Relaxed surfaces of SbVO16Sn3Mo3 (P21/m)

Miller indices refer to the conventional cell with roughly a = 11.8 Å, b = 5.9 Å, c = 12.0 Å, beta = 97.1°. A slab's termination, or an adsorbate's site, needn't be the most stable one. Unless it was free, the lattice is the bulk crystal's, which may come from another functional.

A (001) slab (6 Mo, 32 O, 2 Sb, 6 Sn and 2 V atoms), relaxed in r2SCAN with the first 14 atoms held:
48
Lattice="5.8829 0 0 0 11.8439 0 0 0 25.6813" pbc="T T F"
O 1.471 9.143 11.438
Sb 1.471 1.53 11.558
Mo 1.471 5.451 11.633
Sn 4.412 7.755 11.654
O 0.018 6.308 12.209
O 2.923 6.308 12.209
O 1.471 3.831 12.327
O 4.412 1.326 13.085
O 2.947 10.746 13.35
O 5.878 10.746 13.35
Sn 4.412 3.619 13.661
Sn 1.471 9.281 13.834
Mo 4.412 11.606 13.886
O 4.412 8.022 14.056
O 4.412 8.118 7.325
O 2.952 5.619 7.412
O 5.872 5.619 7.412
Sn 1.471 4.211 8.018
Mo 4.412 6.482 7.963
Sb 4.412 10.324 8.07
O 4.412 2.626 8.206
O 0.022 9.604 9.143
O 2.92 9.604 9.143
O 4.412 0.112 9.315
V 4.412 1.81 9.591
O 4.412 6.544 9.713
O 1.471 5.319 9.874
V 1.471 10.023 10.04
O 0.02 2.265 10.446
O 2.922 2.265 10.446
O 1.471 11.683 10.362
O 2.947 2.856 14.996
O 5.878 2.856 14.996
O 4.412 5.365 15.156
Mo 4.412 7.063 15.535
O 4.412 11.812 15.637
O 1.471 10.412 15.843
Mo 1.471 3.264 15.936
O 1.471 4.972 16.374
O 2.959 7.456 16.488
O 5.865 7.456 16.488
O 1.471 2.285 17.349
Sn 4.412 1.009 17.535
Mo 1.471 10.573 17.59
Sn 1.471 6.751 17.83
O 0 11.439 18.107
O 2.942 11.439 18.107
O 1.471 8.991 18.335

A (100) slab (6 Mo, 32 O, 2 Sb, 6 Sn and 2 V atoms), relaxed in r2SCAN with the first 14 atoms held:
48
Lattice="5.8829 0 0 0 11.9516 0 0 0 25.5451" pbc="T T F"
V 4.412 0.456 11.55
O 4.412 8.864 11.49
Sb 1.471 10.404 11.504
Sn 4.412 4.312 11.814
O 2.944 11.598 12.081
O 5.88 11.598 12.081
O 4.412 1.952 12.248
O 1.471 4.688 13.036
O 0.011 7.146 13.248
O 2.93 7.146 13.248
Sn 1.471 2.337 13.598
Mo 1.471 6.277 13.789
Sn 4.412 8.576 13.836
O 1.471 9.926 13.882
O 1.471 9.948 7.382
O 2.947 0.316 7.462
O 5.878 0.316 7.462
Sn 1.471 7.663 7.706
V 1.471 11.466 7.994
Sb 4.412 1.474 8.071
O 1.471 3.104 8.066
O 1.471 5.786 9.038
O 2.956 8.262 9.091
O 5.868 8.262 9.091
Mo 1.471 4.076 9.482
O 1.471 11.4 9.701
O 4.412 0.583 9.842
Mo 4.412 7.868 10.039
O 2.952 3.662 10.413
O 5.872 3.662 10.413
O 4.412 6.177 10.448
O 0.003 3.083 14.94
O 2.938 3.083 14.94
O 1.471 0.587 15.078
Mo 1.471 10.83 15.399
O 1.471 6.096 15.546
O 4.412 7.312 15.762
Mo 4.412 2.655 15.875
O 4.412 0.939 16.29
O 0.021 10.398 16.34
O 2.921 10.398 16.34
O 4.412 3.615 17.3
Sn 1.471 4.975 17.404
Mo 4.412 7.214 17.512
Sn 4.412 11.079 17.699
O 0 6.36 18.049
O 2.941 6.36 18.049
O 4.412 8.828 18.187

A (111) slab (18 Mo, 96 O, 6 Sb, 18 Sn and 6 V atoms), relaxed in r2SCAN:
144
Lattice="13.2245 0 0 1.2935 13.258 0 0 0 28.2937" pbc="T T F"
Sn 1.024 1.227 7.848
Sn 7.961 1.125 7.868
Sn 2.271 7.455 7.912
Sb 8.505 7.463 8.015
O 11.893 5.535 8.072
O 13.359 10.949 8.078
O 5.733 12.26 8.126
O 5.898 1.393 8.236
O 13.399 7.854 8.185
O 10.376 11.004 8.22
O 2.526 12.42 8.182
O 11.177 2.658 8.276
O 6.385 4.871 8.256
O 5.389 9.252 8.267
O 3.188 4.381 8.466
O 10.358 7.996 8.513
O 2.93 1.375 8.726
O 2.475 9.419 8.72
O 8.904 5.724 8.753
Mo 11.943 7.046 8.809
Mo 4.503 0.495 8.909
Mo 1.625 11.017 8.863
O 8.214 2.884 8.955
V 7.647 4.508 9.157
O 7.553 8.105 9.673
O 9.418 13.182 9.702
O 13.25 1.522 9.783
O 2.355 6.511 9.845
Mo 10.202 11.513 9.825
Mo 11.652 2.451 9.89
Mo 5.901 9.048 9.865
V 2.994 4.846 9.974
O 12.146 6.839 10.56
O 6.071 10.604 10.63
O 1.373 11.322 10.603
O 11.777 11.562 10.621
O 4.75 0.254 10.669
O 10.366 1.541 10.738
O 11.869 4.013 10.701
O 4.642 8.111 10.73
O 9.189 10.303 10.697
O 1.887 3.708 10.803
O 4.507 4.777 10.828
O 7.287 4.687 10.869
Sn 2.583 8.316 11.45
Sn 8.354 1.819 11.502
Sb 2.005 1.905 11.58
Sn 9.391 8.361 11.567
Sn 13.363 12.344 12.02
Sb 5.917 5.441 12.072
Sn 12.836 5.43 12.071
Sn 6.97 12.258 12.111
O 7.641 8.76 12.743
O 8.839 0.156 12.84
O 0.535 2.296 12.863
O 3.421 2.524 12.902
O 9.394 3.221 12.891
O 3.006 6.766 12.872
O 3.602 9.807 12.877
O 10.728 9.368 13
O 10.963 5.654 13.084
O 2.321 12.387 13.11
O 5.904 3.792 13.185
O 13.377 10.521 13.169
O 5.137 12.231 13.168
O 5.759 1.063 13.284
O 13.058 7.723 13.294
O 8.12 5.771 13.363
Mo 3.645 11.383 13.638
V 4.937 2.435 13.688
Mo 9.521 4.785 13.688
Mo 12.318 9.219 13.759
Mo 7.434 8.75 14.535
V 0.297 2.275 14.606
Mo 10.231 13.183 14.606
Mo 2.882 6.585 14.656
O 11.632 12.197 14.931
O 12.7 3.647 15.01
O 6.694 10.245 15
O 12.555 0.918 15.108
O 1.39 5.737 15.126
O 6.375 7.447 15.125
O 4.207 5.581 15.184
O 8.789 12.314 15.209
O 9.024 8.601 15.293
O 9.064 1.489 15.403
O 1.813 2.186 15.392
O 4.699 2.414 15.431
O 2.926 8.162 15.416
O 3.522 11.203 15.422
O 9.619 4.554 15.454
O 12.111 9.208 15.551
Sn 12.782 5.71 16.183
Sn 6.916 12.538 16.223
Sb 13.835 12.527 16.222
Sn 6.389 5.624 16.273
Sb 3.229 2.805 16.713
Sn 10.361 9.607 16.727
Sn 10.105 2.891 16.791
Sn 3.945 9.652 16.844
O 11.171 0.023 17.424
O 3.347 1.002 17.49
O 2.02 13.191 17.465
O 6.589 0.698 17.592
O 8.092 3.169 17.556
O 0.484 4.456 17.625
O 10.563 7.666 17.597
O 1.886 9.857 17.564
O 7.975 6.406 17.673
O 5.154 6.646 17.69
O 13.681 7.364 17.663
O 7.606 11.129 17.734
V 3.533 13.122 18.319
Mo 6.806 2.259 18.404
Mo 13.851 8.92 18.428
O 4.173 11.457 18.449
O 5.209 3.188 18.51
Mo 9.55 6.455 18.469
O 10.334 4.786 18.592
O 12.199 9.863 18.62
V 10.812 0.202 19.137
O 10.245 1.827 19.339
Mo 0.731 4.215 19.385
Mo 4.902 6.951 19.431
Mo 7.809 10.922 19.484
O 10.848 12.245 19.541
O 2.304 3.335 19.567
O 4.052 8.549 19.573
O 2.046 0.329 19.828
O 9.394 9.973 19.78
O 7.281 2.052 20.018
O 1.139 8.717 20.027
O 13.367 13.098 20.037
O 12.56 3.317 20.058
O 4.001 5.548 20.112
O 9.376 6.964 20.074
O 6.353 10.114 20.109
O 0.794 5.709 20.168
O 6.393 7.02 20.216
O 7.859 12.433 20.222
Sb 11.247 10.505 20.278
Sn 4.21 3.483 20.446
Sn 10.498 3.585 20.426
Sn 4.256 10.513 20.381

A (111) slab (30 Mo, 160 O, 10 Sb, 30 Sn and 10 V atoms), relaxed in r2SCAN:
240
Lattice="13.2245 0 0 1.2935 13.258 0 0 0 37.72" pbc="T T F"
Sn 7.926 1.075 7.849
Sn 1.001 1.202 7.805
Sn 2.197 7.413 7.903
Sb 8.432 7.419 7.964
O 11.84 5.502 8.05
O 13.308 10.947 8.057
O 5.687 12.221 8.108
O 2.491 12.388 8.115
O 5.858 1.35 8.177
O 11.128 2.653 8.214
O 6.305 4.749 8.232
O 13.325 7.833 8.156
O 5.303 9.26 8.198
O 10.359 10.949 8.162
O 3.105 4.314 8.457
O 10.281 7.945 8.484
O 2.892 1.335 8.714
O 8.816 5.669 8.68
O 2.406 9.389 8.685
Mo 11.876 7.015 8.783
Mo 1.584 11.003 8.822
Mo 4.47 0.462 8.879
O 8.169 2.818 8.966
V 7.583 4.442 9.128
O 7.44 8.046 9.603
O 13.185 1.481 9.719
O 9.356 13.096 9.664
Mo 11.599 2.419 9.825
O 2.258 6.442 9.827
Mo 5.813 9.021 9.793
Mo 10.162 11.44 9.77
V 2.913 4.79 9.962
O 12.085 6.812 10.535
O 4.747 0.232 10.635
O 9.156 10.213 10.623
O 6.033 10.557 10.593
O 1.357 11.331 10.564
O 11.728 11.522 10.588
O 10.314 1.491 10.658
O 11.831 3.965 10.666
O 4.545 8.095 10.652
O 1.816 3.653 10.81
O 4.434 4.745 10.812
O 7.236 4.66 10.837
Sn 2.5 8.306 11.432
Sn 8.338 1.755 11.497
Sn 9.315 8.279 11.538
Sb 1.928 1.856 11.61
Sb 5.855 5.382 12.043
Sn 12.803 5.391 12.021
Sn 13.306 12.331 11.957
Sn 6.922 12.202 12.064
O 9.395 3.189 12.801
O 7.72 8.829 12.835
O 3.505 9.786 12.799
O 8.971 0.204 12.924
O 3.386 2.468 12.86
O 3.004 6.829 12.892
O 10.704 9.244 12.883
O 0.527 2.266 12.956
O 10.925 5.641 13.02
O 5.049 12.209 13.042
O 5.882 3.708 13.112
O 13.295 10.498 13.069
O 2.229 12.355 13.185
O 5.704 0.986 13.317
O 13.094 7.673 13.291
O 8.094 5.695 13.393
Mo 9.52 4.728 13.644
Mo 3.592 11.347 13.595
V 4.895 2.381 13.659
Mo 12.285 9.163 13.671
Mo 7.503 8.93 14.62
Mo 9.025 0.01 14.692
V 0.298 2.333 14.704
Mo 3.024 6.621 14.674
O 12.719 3.739 15.025
O 4.396 5.593 15.043
O 6.682 10.439 14.977
O 11.75 12.319 15.103
O 1.57 5.754 15.229
O 6.469 7.604 15.21
O 8.875 12.37 15.233
O 12.517 1.021 15.294
O 4.628 2.424 15.39
O 9.677 4.459 15.4
O 9.053 8.888 15.418
O 12.064 9.242 15.44
O 3.588 11.124 15.367
O 9.103 1.574 15.472
O 1.802 2.295 15.497
O 3.161 8.164 15.477
Sn 6.504 5.658 16.119
Sn 12.847 5.875 16.085
Sn 6.922 12.552 16.113
Sb 13.79 12.555 16.274
Sb 3.304 3.008 16.745
Sn 10.215 3.022 16.895
Sn 4.199 9.761 16.896
Sn 10.623 9.912 16.889
O 0.785 0.048 17.491
O 6.742 0.772 17.485
O 8.077 6.643 17.486
O 13.884 7.449 17.465
O 5.193 6.431 17.635
O 3.308 1.27 17.688
O 8.234 3.237 17.718
O 13.518 4.584 17.653
O 10.642 7.947 17.727
O 2.215 9.879 17.686
O 7.547 11.185 17.655
O 12.518 13.125 17.683
O 5.363 3.247 18
O 10.449 5.107 18.098
O 12.617 9.973 18.121
O 4.34 11.816 18.055
Mo 6.828 2.311 18.306
Mo 9.603 6.631 18.339
Mo 14.047 8.962 18.319
V 3.561 13.256 18.308
V 10.957 0.002 19.412
Mo 0.471 4.296 19.401
Mo 4.915 6.627 19.381
Mo 7.69 10.947 19.414
O 1.901 3.285 19.599
O 4.069 8.151 19.622
O 10.178 1.442 19.665
O 9.155 10.011 19.72
O 2 0.133 20.037
O 12.303 3.379 20.034
O 3.876 5.311 19.993
O 6.284 10.021 20.002
O 11.21 11.989 20.032
O 6.971 2.073 20.065
O 9.325 6.828 20.085
O 1 8.674 20.067
O 6.44 6.615 20.234
O 7.776 12.486 20.235
O 13.733 13.21 20.229
O 0.634 5.809 20.255
Sn 3.895 3.346 20.831
Sn 10.319 3.497 20.824
Sn 4.303 10.236 20.825
Sb 11.214 10.25 20.975
Sb 0.728 0.703 21.446
Sn 7.596 0.706 21.606
Sn 1.671 7.383 21.635
Sn 8.014 7.6 21.601
O 11.357 5.094 22.243
O 12.716 10.963 22.223
O 5.415 11.685 22.248
O 2.454 4.016 22.28
O 5.465 4.37 22.302
O 4.841 8.799 22.32
O 9.89 10.834 22.33
O 10.93 2.134 22.353
O 2.001 12.237 22.426
O 5.643 0.888 22.487
O 8.049 5.654 22.509
O 12.948 7.504 22.491
O 2.768 0.939 22.617
O 7.836 2.819 22.743
O 10.122 7.666 22.677
O 1.799 9.52 22.695
Mo 11.494 6.637 23.046
V 14.22 10.925 23.016
Mo 5.493 13.248 23.028
Mo 7.015 4.328 23.1
Mo 2.233 4.095 24.049
Mo 10.926 1.911 24.125
Mo 4.998 8.53 24.076
V 9.623 10.877 24.061
O 6.424 7.563 24.327
O 1.424 5.585 24.429
O 8.814 12.272 24.403
O 12.289 0.904 24.535
O 8.636 9.55 24.608
O 9.469 1.049 24.678
O 1.223 2.76 24.651
O 3.593 7.617 24.7
O 3.814 4.014 24.837
O 11.514 6.429 24.828
O 13.991 10.992 24.764
O 5.547 13.054 24.796
O 11.013 3.472 24.921
O 6.798 4.429 24.885
O 5.123 10.069 24.919
O 11.132 10.79 24.86
Sn 7.596 1.056 25.656
Sn 1.715 7.867 25.699
Sb 8.663 7.876 25.677
Sn 1.212 0.927 25.763
Sb 12.59 11.402 26.11
Sn 5.203 4.979 26.182
Sn 6.18 11.503 26.223
Sn 12.018 4.952 26.288
O 10.084 8.513 26.908
O 7.282 8.598 26.883
O 12.702 9.605 26.91
O 2.79 1.736 27.132
O 8.485 2.701 27.127
O 5.362 3.045 27.097
O 9.973 5.163 27.068
O 2.687 9.293 27.054
O 4.204 11.767 27.062
O 9.771 13.026 27.085
O 13.161 1.927 27.156
O 2.433 6.446 27.185
V 11.605 8.468 27.758
Mo 4.356 1.818 27.95
Mo 8.705 4.237 27.927
O 12.26 6.816 27.893
Mo 2.919 10.839 27.895
O 1.333 11.777 28.001
O 5.162 0.162 28.056
O 7.078 5.212 28.117
V 6.935 8.816 28.592
O 6.349 10.44 28.754
Mo 10.048 12.796 28.841
Mo 12.934 2.255 28.898
Mo 2.642 6.243 28.937
O 12.112 3.869 29.035
O 5.702 7.589 29.04
O 11.626 11.923 29.006
O 4.237 5.313 29.235
O 11.413 8.944 29.263
O 9.215 3.998 29.522
O 8.213 8.509 29.488
O 3.39 10.605 29.506
O 8.66 11.908 29.543
O 12.027 0.87 29.605
O 8.831 1.037 29.612
O 4.159 2.309 29.558
O 1.193 5.425 29.564
O 1.21 2.311 29.663
O 2.678 7.756 29.67
Sb 6.086 5.839 29.756
Sn 12.321 5.845 29.817
Sn 13.517 12.056 29.915
Sn 6.592 12.183 29.871

A (10-1) slab (12 Mo, 64 O, 4 Sb, 12 Sn and 4 V atoms), relaxed in r2SCAN:
96
Lattice="5.8829 0 0 0 15.7516 0 0 0 32.7468" pbc="T T F"
Sn 1.471 6.583 7.428
Sn 1.471 14.678 7.44
O 4.412 3.441 7.958
O 4.412 11.34 8.02
O 1.471 8.306 8.619
O 0.007 13.718 8.572
O 2.934 13.718 8.572
O 2.943 5.781 8.679
O 5.881 5.781 8.679
O 1.471 0.458 8.852
Mo 4.412 12.757 8.945
Mo 4.412 4.781 8.989
Mo 1.471 8.93 10.297
V 1.471 0.988 10.443
O 0.03 9.92 10.583
O 2.912 9.92 10.583
O 0.027 1.924 10.702
O 2.914 1.924 10.702
O 4.412 4.264 10.699
O 4.412 12.368 10.684
O 1.471 7.595 11.404
O 1.471 15.427 11.496
Sn 1.471 5.232 11.758
Sb 4.412 2.34 11.932
Sn 4.412 10.51 11.998
Sb 1.471 13.377 11.963
O 4.412 0.281 12.419
O 4.412 8.144 12.38
O 1.471 3.35 13.085
O 1.471 11.358 13.121
O 2.953 5.787 13.188
O 5.871 5.787 13.188
O 2.948 13.759 13.222
O 5.876 13.759 13.222
Mo 4.412 6.779 13.457
V 4.412 14.709 13.463
Mo 1.471 2.91 14.793
Mo 1.471 10.8 14.804
O 4.412 15.204 15.047
O 0.01 1.935 15.083
O 2.932 1.935 15.083
O 4.412 7.308 15.139
O 0.021 9.803 15.069
O 2.921 9.803 15.069
O 1.471 4.328 15.806
O 1.471 12.164 15.888
Sn 1.471 14.463 16.231
Sn 1.471 6.639 16.256
Sn 4.412 1.318 16.491
Sn 4.412 9.246 16.516
O 4.412 3.629 16.941
O 4.412 11.545 16.859
O 1.471 0.649 17.607
O 2.951 6.022 17.664
O 5.873 6.022 17.664
O 1.471 8.505 17.7
O 2.962 13.906 17.678
O 5.862 13.906 17.678
Mo 4.412 12.909 17.942
Mo 4.412 5.047 17.954
Mo 1.471 1.178 19.29
V 1.471 9 19.283
O 0.007 9.949 19.524
O 2.935 9.949 19.524
O 0.012 2.17 19.559
O 2.93 2.17 19.559
O 4.412 12.351 19.626
O 4.412 4.607 19.662
O 1.471 7.676 20.328
O 1.471 15.565 20.366
Sn 1.471 13.199 20.749
Sb 1.471 5.618 20.815
Sb 4.412 10.331 20.784
Sn 4.412 2.726 20.988
O 4.412 0.362 21.343
O 4.412 8.282 21.251
O 1.471 3.694 22.047
O 2.969 6.033 22.044
O 5.856 6.033 22.044
O 1.471 11.341 22.063
O 2.971 13.789 22.164
O 5.853 13.789 22.164
V 4.412 6.97 22.304
Mo 4.412 14.778 22.45
Mo 1.471 3.176 23.758
Mo 1.471 10.952 23.801
O 4.412 7.499 23.895
O 0.002 2.177 24.068
O 2.94 2.177 24.068
O 4.412 15.403 24.127
O 2.949 9.991 24.174
O 5.876 9.991 24.174
O 1.471 12.369 24.727
O 1.471 4.516 24.789
Sn 4.412 1.374 25.319
Sn 4.412 9.031 25.307

A (011) slab (18 Mo, 96 O, 6 Sb, 18 Sn and 6 V atoms), relaxed in r2SCAN with the first 82 atoms held:
144
Lattice="11.8439 0 0 -1.4778 13.2388 0 0 0 32.4922" pbc="T T F"
O 5.369 5.467 12.046
O -0.38 8.762 12.033
O 6.308 2.143 12.059
Mo 7.078 5.789 12.206
O -0.06 5.864 12.243
O 3.874 12.657 12.329
V 8.543 12.793 12.397
O 10.746 3.175 12.545
O 10.211 13.082 12.54
O 4.058 9.773 12.56
O 9.143 0.807 13.018
Sb 1.53 0.914 13.071
Mo 5.451 0.981 13.104
Sn 1.085 7.671 13.14
O 2.858 4.653 13.296
O 8.116 11.363 13.326
O 3.831 1.602 13.413
O 6.535 9.022 13.81
O 7.508 5.972 13.926
O 0.773 12.501 13.896
Sn 9.281 2.953 14.083
Mo 4.915 9.644 14.118
Sb 8.836 9.711 14.151
O 1.224 9.818 14.204
O 6.308 0.852 14.662
O -0.38 7.45 14.677
O 10.521 10.782 14.682
V 0.346 11.07 14.826
O 5.014 11.206 14.893
Mo 3.288 4.836 15.016
O 10.426 4.76 14.979
O 10.746 1.863 15.189
O 4.998 5.158 15.176
O 4.058 8.482 15.163
O 2.344 6.166 15.676
Sn 6.277 12.931 15.749
Mo 10.604 6.318 15.751
O 2.858 3.356 15.911
Sn 6.748 6.52 15.852
O 8.116 10.053 15.966
O 9.04 7.036 16.108
O 1.326 0.975 16.385
O 0.773 11.196 16.527
Sn 3.619 1.491 16.641
O 7.508 4.655 16.581
Mo 11.606 1.693 16.741
Sn 2.611 8.318 16.744
O 8.022 1.845 16.816
O 5.369 2.853 17.316
O -0.38 6.147 17.303
O 4.83 12.768 17.329
Mo 7.078 3.174 17.476
O -0.06 3.25 17.513
O 3.874 10.043 17.599
V 8.543 10.179 17.667
O 10.746 0.561 17.815
O 4.058 7.158 17.83
O 10.211 10.467 17.81
O 7.665 11.431 18.288
Sb 0.052 11.539 18.341
Sn 1.085 5.057 18.41
Mo 3.973 11.605 18.374
O 2.858 2.039 18.567
O 8.116 8.749 18.596
O 2.353 12.227 18.683
O 6.535 6.408 19.08
O 7.508 3.358 19.196
O 0.773 9.886 19.166
Sn 9.281 0.339 19.353
Mo 4.915 7.03 19.388
Sb 8.836 7.096 19.421
O 1.224 7.204 19.474
O -0.38 4.836 19.947
O 4.83 11.477 19.932
O 10.521 8.168 19.952
V 0.346 8.456 20.096
O 10.426 2.146 20.249
O 5.014 8.592 20.163
Mo 3.288 2.222 20.287
O 4.998 2.544 20.446
O 4.058 5.867 20.433
O 9.268 12.488 20.46
O 4.634 12.296 7.439
O 3.3 7.031 7.876
Sn 1.498 9.927 8.094
O 0.653 0.192 8.941
O 6.827 11.174 8.92
O -0.234 9.104 9.046
Mo 5.287 12.159 8.993
O 1.319 11.693 9.188
Sb 8.959 11.473 9.261
Mo 3.506 7.456 9.499
O 7.015 0.545 9.684
O 5.223 7.903 9.76
O 2.473 8.942 9.763
O 10.79 4.398 9.978
O 4.165 11.187 10.001
V 0.031 12.559 9.984
O 10.1 7.201 10.249
O 8.838 9.644 10.209
O -1.114 11.305 10.435
O 2.984 6.105 10.549
Mo 10.572 8.788 10.457
O 8.186 12.607 10.705
Sn 8.059 2.188 10.806
Sn 6.554 9.148 10.869
O 1.419 3.581 11.138
O 2.19 0.311 11.316
Sn 3.482 4.128 11.283
Mo -0.206 4.295 11.446
O 7.475 7.326 11.372
O 7.943 4.416 11.517
Sn 2.641 11.006 11.467
O 2.423 3.594 20.976
Mo 10.572 3.716 21.046
Sn 6.247 10.243 21.025
O 2.891 0.685 21.121
Sn 6.884 3.882 21.21
O 8.176 7.7 21.176
O 8.947 4.429 21.354
Sn 2.334 12.102 21.623
Sn 2.308 5.823 21.686
O 0.703 8.642 21.788
O 7.382 1.906 21.943
Mo 10.16 12.461 22.035
O 10.003 9.945 22.057
O 0.266 0.81 22.244
O 0.05 11.605 22.283
O 11.42 3.612 22.514
V 8.857 8.69 22.508
O 4.723 10.062 22.491
O 5.143 0.107 22.732
O 6.415 12.308 22.729
O 3.351 7.465 22.809
Mo 6.861 0.554 22.993
Sb -0.07 9.776 23.232
O 7.569 9.556 23.304
O 9.122 12.145 23.446
Mo 3.602 9.09 23.499
O 9.714 7.819 23.551
O 2.061 10.075 23.572
Sn 7.391 11.323 24.398
O 7.067 0.979 24.616
O 4.255 8.953 25.053

A (11-1) slab (18 Mo, 96 O, 6 Sb, 18 Sn and 6 V atoms), relaxed in r2SCAN with the first 72 atoms held:
144
Lattice="13.2245 0 0 -3.9405 12.7248 0 0 0 30.3413" pbc="T T F"
Mo 8.843 9.44 11.845
Mo 4.228 3.057 11.867
O 3.89 11.192 12.048
O -0.775 4.7 12.086
O 0.706 1.911 12.201
O 9.626 5.031 12.208
O 5.411 8.377 12.204
O 1.026 11.373 12.191
O 8.684 7.791 12.401
O 4.139 1.415 12.458
Sn -0.933 12.141 12.632
Sn 7.658 5.726 12.657
Sb 5.951 12.279 12.723
Sn 1.278 5.606 12.828
O 11.4 0.94 12.989
O 2.845 7.305 13.002
O 4.349 4.204 13.226
O 8.961 10.554 13.23
O 8.591 0.954 13.251
O -0.062 7.22 13.261
O -1.172 9.859 13.392
O 7.534 3.47 13.468
V -0.33 1.51 13.564
Mo 4.376 7.916 13.581
V 8.32 2.309 14.339
Mo -0.327 8.628 14.321
O 0.457 0.348 14.434
O 5.222 6.684 14.51
O 4.112 9.324 14.641
O -0.6 2.864 14.651
O 8.313 5.989 14.672
O -0.299 12.34 14.676
O 9.815 2.878 14.914
O 1.205 9.238 14.9
Sn 2.772 10.937 15.075
Sb 11.324 4.264 15.179
Sn 9.616 10.818 15.245
Sn 4.983 4.402 15.27
O 3.851 2.404 15.444
O 8.591 8.753 15.501
O 7.284 1.907 15.702
O 3.024 5.17 15.711
O -1.361 8.167 15.698
O 7.648 11.512 15.694
O 4.825 11.844 15.817
O 0.16 5.351 15.855
Mo 3.763 0.762 16.035
Mo 8.432 7.104 16.058
Mo 1.611 4.966 16.778
Mo 6.226 11.349 16.755
O 5.214 0.377 16.958
O 9.832 6.609 16.996
O 2.349 0.558 17.102
O 11.313 3.821 17.111
O 7.009 6.941 17.119
O 2.794 10.286 17.115
O 6.067 9.7 17.312
O 1.522 3.324 17.369
Sn 0.391 1.326 17.543
Sb 7.274 1.464 17.634
Sn 5.041 7.635 17.568
Sn -1.339 7.515 17.738
O 8.783 2.85 17.899
O 0.228 9.214 17.913
O 1.732 6.113 18.137
O 6.344 12.464 18.141
O 5.974 2.864 18.161
O -2.679 9.129 18.172
O 9.435 11.769 18.303
O 4.917 5.38 18.379
V 10.278 3.419 18.474
Mo 1.759 9.825 18.492
O -1.809 12.636 7.289
O 8.004 6.285 7.378
O 5.495 5.196 7.718
Sn 9.774 3.768 7.941
O 1.911 5.334 8.172
O 6.96 11.888 8.438
Mo 6.936 5.582 8.513
Sb 8.062 10.268 8.542
O 9.8 1.755 8.655
O 1.06 8.028 8.67
V -1.978 12.079 8.759
O 9.688 11.21 8.858
O 7.899 4.013 9.042
O -0.678 11.011 9.133
Mo 1.987 6.613 9.279
V 10.729 0.585 9.447
O 10.853 4.187 9.672
O 3.689 7.041 9.724
O 6.604 6.825 9.826
O 1.891 0.737 9.919
O 12.222 1.155 9.909
O 2.159 10.368 9.908
Sn 5.223 8.416 10.009
Sn 0.101 9.34 10.109
Sb 0.844 2.34 10.271
O 6.549 0.514 10.446
O 7.638 9.985 10.513
O -1.978 6.844 10.632
Sn 7.646 2.419 10.713
O 9.797 0.134 10.847
O 5.686 3.258 10.845
O 1.181 6.143 10.799
O 2.758 3.378 10.944
O -2.893 9.536 11.049
Mo 11.062 5.232 11.138
Mo 2.449 11.599 11.129
Mo -2.917 10.56 19.232
V 5.723 4.243 19.289
O 9.971 4.928 19.306
O 2.572 8.573 19.402
O 1.067 1.462 19.511
Sb 8.579 6.326 19.506
O 5.827 7.779 19.523
O 1.478 11.26 19.51
O 11.012 2.453 19.64
O -1.421 11.186 19.819
O 7.284 5.003 19.885
Sn 4.329 0.348 19.989
Sn 2.237 6.234 20.247
Sn 6.621 12.427 20.27
O 8.609 0.311 20.356
O 4.767 3.791 20.489
O 1.441 4.164 20.532
O 0.066 6.749 20.614
O 9.318 10.037 20.651
O 6.012 10.423 20.673
Mo 1.296 2.454 20.976
Mo 5.985 8.684 21.049
O 10.306 7.215 21.133
O 5.798 0.588 21.394
Mo 7.556 0.985 21.722
O 2.697 1.843 21.743
O 7.833 2.68 21.71
Mo -1.327 6.381 21.655
O 11.619 4.63 21.771
O 7.566 8.094 21.764
Sn 11.034 2.616 21.915
O -0.151 2.198 22.027
O 4.703 8.325 22.085
Sn 9.431 8.816 22.356
O 8.108 0.36 23.206
O -1.011 6.995 23.195
